Relaxed structures from a DFT study of these cases:
- Si2Cl6 adsorbed on amorphous SiO2 with 4.1 OH per nm²
- the reaction O-H* + Si2Cl6 → O-Si(SiCl3)Cl2* + HCl on amorphous SiO2 with 4.1 OH per nm²
- the reaction O-H* + Si2Cl6 → O-SiCl3* + SiHCl3 on amorphous SiO2 with 4.1 OH per nm²

They can include metastable forms and reference structures, such as a clean host or a free molecule. Learned potentials proposed many of the starting structures, and made any amorphous part.

A slab (Cl3H11O60Si30), relaxed in r2SCAN+rVV10 with the first 34 atoms held:
104
Lattice="12.0481 0 0 -0.1842 12.0409 0 0 0 30" pbc="T T F"
H 6.495 8.504 6
H 1.397 2.37 6.221
H 5.891 4.253 6.189
H 11.44 11.547 6.236
O 0.269 11.59 6.618
O 0.771 2.226 6.933
O 8.161 3.645 7.092
H 10.634 4.226 7.212
Si 6.606 3.958 7.436
Si 6.571 8.685 7.449
Si 0.771 0.764 7.654
O 7.192 10.182 7.744
H 2.94 4.14 7.884
Si 9.444 3.98 8.027
O 5.941 2.668 8.148
O 7.549 7.546 8.092
O 5.076 8.57 8.086
O 2.237 0.405 8.21
O 6.488 5.182 8.481
O 9.145 0.083 8.704
O 11.695 0.874 8.784
O 9.067 5.368 8.81
O 3.884 10.753 8.875
O 9.703 2.679 8.951
Si 7.654 6.183 8.968
Si 7.948 10.878 9
Si 3.326 0.06 9.346
Si 10.2 1.178 9.301
Si 4.285 9.267 9.312
O 8.806 9.659 9.647
O 2.968 8.441 9.835
O 6.863 11.426 10.101
O 5.329 9.28 10.562
O 2.308 11.819 10.685
Si 3.014 4.295 9.329
O 3.011 5.891 9.46
O 4.471 1.164 9.66
Si 5.366 2.515 9.67
O 4.383 3.747 9.988
O 1.804 3.593 10.151
O 7.322 6.42 10.536
Si 2.851 7.021 10.573
O 6.527 2.622 10.812
O 10.354 1.097 10.902
Si 9.198 9.472 11.214
O 1.407 6.788 11.279
O 10.686 9.994 11.497
O 11.732 3.281 11.557
O 4.134 7.029 11.578
Si 1.301 3.311 11.667
O 9.002 7.96 11.714
Si 7.109 11.491 11.705
O 9.041 3.184 11.77
Si 10.45 2.37 11.908
Si 4.961 8.402 11.911
O 7.967 0.863 12.037
Si 7.609 2.436 12.011
Si 7.656 7.082 11.966
Si 2.013 0.282 12.141
O 8.185 10.366 12.103
O 1.952 1.915 12.21
O 0.335 11.787 12.38
O 6.408 7.999 12.489
O 1.702 4.573 12.639
Si 1.181 6.12 12.745
O 5.867 11.322 12.728
O 3.966 9.261 12.846
Si 11.435 10.567 12.807
O 7.94 6.049 13.169
O 2.762 11.624 13.272
O 10.715 1.826 13.4
O 11.72 6.132 13.355
O 0.238 9.311 13.358
O 7.14 2.76 13.525
O 1.969 7.169 13.716
O 10.371 11.215 13.877
Si 3.371 10.276 13.958
Si 10.285 0.685 14.449
Si 1.177 8.449 14.37
Si 5.953 11.278 14.381
H 8.021 10.421 14.54
Si 8.24 6.458 14.729
O 8.749 0.937 14.824
Si 11.196 6.602 14.843
O 9.706 7.185 14.75
O 6.229 0.731 14.947
Si 7.382 1.856 14.881
O 2.289 9.492 14.883
O 7.129 10.26 14.866
O 4.573 10.678 14.938
H 7.03 8.335 15.14
O 7.111 7.396 15.365
O 0.152 7.758 15.421
Cl 1.33 2.886 15.494
O 8.357 5.104 15.624
O 11.201 0.855 15.773
H 11.85 4.71 15.925
H 9.259 4.941 15.945
O 11.11 5.325 15.85
H 7.543 3.703 16.076
O 7.314 2.76 16.189
Si 0.373 1.456 16.606
Cl 1.698 0 17.031
Cl 11.728 2.325 18.289
